Relaxed crystal structures

Ba2GdRuO6 (Fm-3m), relaxed in r2SCAN:
{"group": "Fm-3m", "cell": {"a": 8.407}, "sites": [["Ba", "8c", 0.25, 0.25, 0.25], ["Gd", "4a", 0, 0, 0], ["Ru", "4b", 0.5, 0.5, 0.5], ["O", "24e", 0.2676, 0, 0]]}

GdRuB4 (Cmmm), relaxed in r2SCAN:
{"group": "Cmmm", "cell": {"a": 7.365, "b": 9.397, "c": 3.567}, "sites": [["Gd", "4i", 0, 0.3006, 0], ["Ru", "4g", 0.1835, 0, 0], ["B", "4h", 0.3733, 0, 0.5], ["B", "4j", 0, 0.0904, 0.5], ["B", "8q", 0.2204, 0.1573, 0.5]]}

GdRuBe4 (P-6m2), relaxed in r2SCAN:
{"group": "P-6m2", "cell": {"a": 4.885, "c": 3.815}, "sites": [["Gd", "1a", 0, 0, 0], ["Ru", "1c", "1/3", "2/3", 0], ["Be", "1e", "2/3", "1/3", 0], ["Be", "3k", 0.4976, 0.5024, 0.5]]}

ScRuBe4 (P-6m2), no spin, relaxed in r2SCAN:
{"group": "P-6m2", "cell": {"a": 4.648, "c": 3.811}, "sites": [["Sc", "1a", 0, 0, 0], ["Ru", "1c", "1/3", "2/3", 0], ["Be", "1e", "2/3", "1/3", 0], ["Be", "3k", 0.4987, 0.5013, 0.5]]}

GdRuBeB3 (Cmmm), relaxed in r2SCAN:
{"group": "Cmmm", "cell": {"a": 7.805, "b": 9.502, "c": 3.537}, "sites": [["Gd", "4i", 0, 0.2998, 0], ["Ru", "4g", 0.1675, 0, 0], ["Be", "4h", 0.3591, 0, 0.5], ["B", "4j", 0, 0.0929, 0.5], ["B", "8q", 0.21, 0.1634, 0.5]]}

GdCrRuB6 (Imm2), relaxed in r2SCAN:
{"group": "Imm2", "cell": {"a": 3.186, "b": 6.546, "c": 8.324}, "sites": [["Gd", "2a", 0, 0, 0], ["Ru", "2b", 0, 0.5, 0.8446], ["Cr", "2b", 0, 0.5, 0.1568], ["B", "4d", 0, 0.2461, 0.3077], ["B", "4d", 0, 0.2301, 0.6978], ["B", "4d", 0, 0.1453, 0.5007]]}

YCrRuB6 (Imm2), no spin, relaxed in r2SCAN:
{"group": "Imm2", "cell": {"a": 3.151, "b": 6.516, "c": 8.331}, "sites": [["Y", "2a", 0, 0, 0], ["Ru", "2b", 0, 0.5, 0.8438], ["Cr", "2b", 0, 0.5, 0.1579], ["B", "4d", 0, 0.2482, 0.3084], ["B", "4d", 0, 0.2317, 0.6968], ["B", "4d", 0, 0.1448, 0.5011]]}

Gd2RuGe2 (C2/m), relaxed in r2SCAN:
{"group": "C2/m", "cell": {"a": 10.896, "b": 4.271, "c": 10.395, "beta": 119.27}, "sites": [["Gd", "4i", 0.9966, 0, 0.3241], ["Gd", "4i", 0.1858, 0, 0.1026], ["Ru", "4i", 0.2752, 0, 0.6229], ["Ge", "4i", 0.3476, 0, 0.4304], ["Ge", "4i", 0.4957, 0, 0.1276]]}

GdRuAl4 (Cmcm), relaxed in r2SCAN:
{"group": "Cmcm", "cell": {"a": 4.119, "b": 16.013, "c": 6.625}, "sites": [["Gd", "4c", 0, 0.1169, 0.25], ["Ru", "4c", 0, 0.7744, 0.25], ["Al", "8f", 0, 0.3151, 0.0535], ["Al", "4c", 0, 0.9255, 0.25], ["Al", "4b", 0, 0.5, 0]]}
